Relaxed structures: F-43m ZnTe(111)B on P-3m1 SrMg2Bi2(0001)

4 cells of ZnTe(111)B on 3 of SrMg2Bi2(0001), with [1-10] along [1-100]; the film is strained by −3.5% and −3.5% in the plane and +2.2% along its normal. The learned potential PET-MAD placed the film on the substrate, for up to three pairs of terminations. DFT then relaxed up to 6 Å on each side of the interface, with the rest of the substrate held and the rest of the film rigid, and the same atoms of each slab alone.

The interface (18 Bi, 18 Mg, 9 Sr, 28 Te and 28 Zn atoms), relaxed in r2SCAN+rVV10:
101
Lattice="0 8.3066 0 -7.1937 -4.1533 0 0 0 60.48" pbc="T T F"
Mg -4.798 -2.765 7.173
Mg -2.4 1.388 7.173
Mg -0.003 5.541 7.173
Bi -2.398 -1.383 7.745
Bi -4.796 2.771 7.745
Bi 0 2.771 7.745
Sr -7.19 -4.151 9.874
Sr -4.792 0.002 9.874
Sr -2.394 4.156 9.874
Bi -4.796 -2.769 11.904
Bi -2.398 1.384 11.904
Bi 0 5.538 11.904
Mg -2.398 -1.384 12.864
Mg -4.796 2.769 12.864
Mg 0 2.769 12.864
Mg -4.796 -2.769 14.854
Mg -2.398 1.384 14.854
Mg 0 5.538 14.854
Bi -2.398 -1.384 15.815
Bi -4.796 2.769 15.815
Bi 0 2.769 15.815
Sr -4.796 0 17.829
Sr 0 0 17.829
Sr -2.398 4.153 17.829
Bi -4.796 -2.769 19.843
Bi -2.398 1.384 19.843
Bi 0 5.538 19.843
Mg -2.398 -1.384 20.803
Mg -4.796 2.769 20.803
Mg 0 2.769 20.803
Mg -4.796 -2.769 22.793
Mg -2.398 1.384 22.793
Mg 0 5.538 22.793
Bi -2.398 -1.384 23.754
Bi -4.796 2.769 23.754
Bi 0 2.769 23.754
Sr 0 8.305 25.605
Sr -4.799 0 25.831
Sr -2.401 4.154 25.834
Bi -4.975 -2.866 27.832
Bi -2.222 1.28 27.831
Bi -0.008 5.738 27.832
Mg -7.189 -1.096 28.981
Mg -4.545 2.622 28.98
Mg -2.649 6.771 28.982
Zn -0.009 0.002 29.093
Te -0.01 0.009 31.73
Te -3.701 2.152 31.66
Te -0.009 4.033 31.658
Te -3.486 6.286 31.662
Zn -5.896 -2.092 32.674
Zn -2.445 0.098 32.678
Zn -6.066 2.004 32.672
Zn -2.397 4.154 32.678
Te -5.983 -2.08 35.29
Te -2.401 0.022 35.292
Te -6.012 2.073 35.288
Te -2.401 4.158 35.294
Zn -4.8 0.003 36.259
Zn -1.203 2.08 36.259
Zn -4.8 4.156 36.259
Zn -1.203 6.233 36.259
Te -4.8 0.004 38.884
Te -1.203 2.08 38.884
Te -4.8 4.157 38.884
Te -1.203 6.234 38.884
Zn -3.601 -2.074 39.85
Zn -0.004 0.003 39.85
Zn -3.601 2.08 39.85
Zn -0.004 4.156 39.85
Te -3.601 -2.073 42.475
Te -0.004 0.004 42.475
Te -3.601 2.08 42.475
Te -0.004 4.157 42.475
Zn -5.999 -2.074 43.441
Zn -2.402 0.003 43.441
Zn -5.999 2.08 43.441
Zn -2.402 4.156 43.441
Te -5.998 -2.073 46.067
Te -2.402 0.004 46.067
Te -5.998 2.081 46.067
Te -2.402 4.157 46.067
Zn -4.8 0.003 47.032
Zn -1.203 2.08 47.032
Zn -4.8 4.156 47.032
Zn -1.203 6.233 47.032
Te -4.792 0.004 49.638
Te -1.212 2.07 49.638
Te -1.211 6.243 49.637
Te -4.803 4.156 49.683
Zn -0.006 4.156 50.558
Zn -3.596 -2.062 50.657
Zn -0.02 0.003 50.661
Zn -3.596 2.067 50.662
Te -0.018 4.154 53.214
Zn -5.918 -2.241 53.334
Te -3.463 -1.812 53.289
Te -0.32 0.001 53.295
Te -3.462 1.818 53.296
Zn -5.918 2.242 53.331
Zn -2.605 4.156 53.33

The strained slab of F-43m ZnTe(111)B alone (28 Te and 28 Zn atoms), relaxed in r2SCAN+rVV10:
56
Lattice="0 8.3066 0 -7.1937 -4.1533 0 0 0 35.84" pbc="T T F"
Te -3.608 -2.083 6.923
Te -7.14 0.107 7.125
Te -3.696 2.067 7.114
Te -7.166 4.071 7.115
Zn -1.2 2.09 7.751
Zn -5.812 -2.077 8.187
Zn -2.507 -0.173 8.187
Zn -2.502 4.318 8.188
Zn -5.993 2.093 8.424
Te -5.993 -2.076 10.838
Te -2.409 -0.007 10.836
Te -2.408 4.161 10.838
Te -6 2.078 10.965
Zn -4.803 -0.002 11.838
Zn -1.206 2.075 11.838
Zn -4.803 4.152 11.838
Zn -1.206 6.228 11.838
Te -4.803 -0.001 14.464
Te -1.206 2.076 14.464
Te -4.803 4.152 14.464
Te -1.206 6.229 14.464
Zn -3.604 -2.078 15.429
Zn -0.007 -0.002 15.429
Zn -3.604 2.075 15.429
Zn -0.007 4.152 15.429
Te -3.604 -2.078 18.055
Te -0.007 -0.001 18.055
Te -3.604 2.076 18.055
Te -0.007 4.152 18.055
Zn -6.002 -2.078 19.02
Zn -2.405 -0.002 19.02
Zn -6.002 2.075 19.02
Zn -2.405 4.152 19.02
Te -6.002 -2.078 21.646
Te -2.405 -0.001 21.646
Te -6.002 2.076 21.646
Te -2.405 4.152 21.646
Zn -4.803 -0.002 22.612
Zn -1.206 2.075 22.612
Zn -4.803 4.152 22.612
Zn -1.206 6.228 22.612
Te -4.795 -0.001 25.217
Te -1.215 2.065 25.218
Te -1.214 6.239 25.217
Te -4.806 4.151 25.263
Zn -0.009 4.151 26.138
Zn -3.599 -2.067 26.236
Zn -0.023 -0.002 26.241
Zn -3.599 2.062 26.241
Te -0.021 4.15 28.794
Zn -5.921 -2.245 28.913
Te -3.467 -1.816 28.869
Te -0.323 -0.004 28.874
Te -3.465 1.814 28.876
Zn -5.921 2.238 28.91
Zn -2.608 4.151 28.909

The interface (18 Bi, 18 Mg, 9 Sr, 28 Te and 28 Zn atoms), relaxed in r2SCAN+rVV10:
101
Lattice="0 8.3066 0 -7.1937 -4.1533 0 0 0 64" pbc="T T F"
Mg -4.798 -2.765 7.595
Mg -2.4 1.388 7.595
Mg -0.003 5.541 7.595
Bi -2.398 -1.383 8.166
Bi -4.796 2.771 8.166
Bi 0 2.771 8.166
Sr -7.19 -4.151 10.295
Sr -4.792 0.002 10.295
Sr -2.394 4.156 10.295
Bi -4.796 -2.769 12.325
Bi -2.398 1.384 12.325
Bi 0 5.538 12.325
Mg -2.398 -1.384 13.285
Mg -4.796 2.769 13.285
Mg 0 2.769 13.285
Mg -4.796 -2.769 15.275
Mg -2.398 1.384 15.275
Mg 0 5.538 15.275
Bi -2.398 -1.384 16.236
Bi -4.796 2.769 16.236
Bi 0 2.769 16.236
Sr -4.796 0 18.25
Sr 0 0 18.25
Sr -2.398 4.153 18.25
Bi -4.796 -2.769 20.264
Bi -2.398 1.384 20.264
Bi 0 5.538 20.264
Mg -2.398 -1.384 21.224
Mg -4.796 2.769 21.224
Mg 0 2.769 21.224
Mg -4.796 -2.769 23.214
Mg -2.398 1.384 23.214
Mg 0 5.538 23.214
Bi -2.398 -1.384 24.175
Bi -4.796 2.769 24.175
Bi 0 2.769 24.175
Sr -4.832 0.024 26.204
Sr -2.36 4.171 26.197
Sr -0.002 8.266 26.198
Bi -4.792 5.537 28.104
Bi -2.395 1.384 28.173
Bi 0.001 5.536 28.578
Mg -7.163 -1.467 29
Mg -2.475 -1.369 29.003
Mg -4.736 2.829 29
Te -3.534 -0.623 31.766
Te -0.086 1.392 31.76
Te -3.575 3.369 31.759
Zn -5.729 -1.152 32.975
Zn -2.394 1.385 32.958
Zn -5.724 3.933 32.995
Zn -2.924 5.528 32.972
Te -5.983 -0.671 35.521
Te -6.023 3.455 35.531
Te -2.383 5.513 35.519
Te -2.399 1.384 35.556
Zn -1.231 -0.696 36.507
Zn -4.785 1.399 36.508
Zn -1.187 3.435 36.507
Zn -4.796 5.534 36.507
Te -4.795 1.384 39.126
Te -1.198 3.46 39.126
Te -4.795 5.537 39.126
Te -1.198 7.614 39.126
Zn -7.193 -2.77 40.091
Zn -3.596 -0.694 40.091
Zn -7.193 1.383 40.091
Zn -3.596 3.459 40.091
Te -7.193 -2.77 42.717
Te -3.596 -0.693 42.717
Te -7.193 1.384 42.717
Te -3.596 3.46 42.717
Zn -5.994 -0.694 43.682
Zn -2.397 1.383 43.682
Zn -5.994 3.459 43.682
Zn -2.397 5.536 43.682
Te -5.994 -0.693 46.308
Te -2.397 1.384 46.308
Te -5.994 3.46 46.308
Te -2.397 5.537 46.308
Zn -4.795 1.383 47.274
Zn -1.198 3.459 47.274
Zn -4.795 5.536 47.274
Zn -1.198 7.613 47.274
Te -4.795 1.384 49.899
Te -1.198 3.46 49.899
Te -4.795 5.537 49.899
Te -1.198 7.614 49.899
Zn -7.192 -2.77 50.779
Zn -3.596 -0.694 50.782
Zn -3.595 3.46 50.78
Zn 0.001 5.537 51.095
Te -7.131 -2.765 53.36
Te -3.631 -0.737 53.363
Te -3.636 3.516 53.36
Zn -2.396 1.393 53.7
Te -0.011 5.538 54.125
Zn -5.873 -0.91 54.741
Zn -5.876 3.679 54.74
Zn -2.67 5.541 54.737
Te -4.806 -2.769 56.443

The strained slab of F-43m ZnTe(111)B alone (28 Te and 28 Zn atoms), relaxed in r2SCAN+rVV10:
56
Lattice="0 8.3066 0 -7.1937 -4.1533 0 0 0 38.4" pbc="T T F"
Te -3.558 -0.62 6.853
Te -0.076 1.38 6.854
Te -3.568 3.398 6.854
Zn -2.399 1.39 8.042
Zn -5.73 -1.153 8.075
Zn -5.735 3.917 8.087
Zn -2.932 5.54 8.077
Te -6.005 -0.678 10.632
Te -6.008 3.442 10.638
Te -2.381 5.536 10.633
Te -2.4 1.384 10.65
Zn -1.216 -0.677 11.611
Zn -4.776 1.378 11.611
Zn -1.212 3.439 11.61
Zn -4.799 5.533 11.608
Te -4.798 1.375 14.228
Te -1.201 3.452 14.228
Te -4.798 5.529 14.228
Te -1.201 7.605 14.228
Zn -3.599 -0.702 15.193
Zn -0.002 1.375 15.193
Zn -3.599 3.451 15.193
Zn -0.002 5.528 15.193
Te -3.599 -0.701 17.819
Te -0.002 1.375 17.819
Te -3.599 3.452 17.819
Te -0.002 5.529 17.819
Zn -5.997 -0.702 18.784
Zn -2.4 1.375 18.784
Zn -5.997 3.451 18.784
Zn -2.4 5.528 18.784
Te -5.997 -0.701 21.41
Te -2.4 1.375 21.41
Te -5.997 3.452 21.41
Te -2.4 5.529 21.41
Zn -4.798 1.375 22.375
Zn -1.201 3.451 22.375
Zn -4.798 5.528 22.375
Zn -1.201 7.604 22.375
Te -4.798 1.375 25.001
Te -1.201 3.452 25.001
Te -4.798 5.529 25.001
Te -1.201 7.605 25.001
Zn -3.599 -0.702 25.884
Zn -0.001 1.375 25.881
Zn -3.598 3.452 25.882
Zn -0.003 5.528 26.197
Te -7.134 -2.773 28.462
Te -3.634 -0.745 28.465
Te -3.64 3.508 28.462
Zn -2.4 1.384 28.802
Te -0.014 5.529 29.227
Zn -5.876 -0.919 29.843
Zn -5.88 3.671 29.842
Zn -2.673 5.532 29.839
Te -4.81 -2.777 31.545
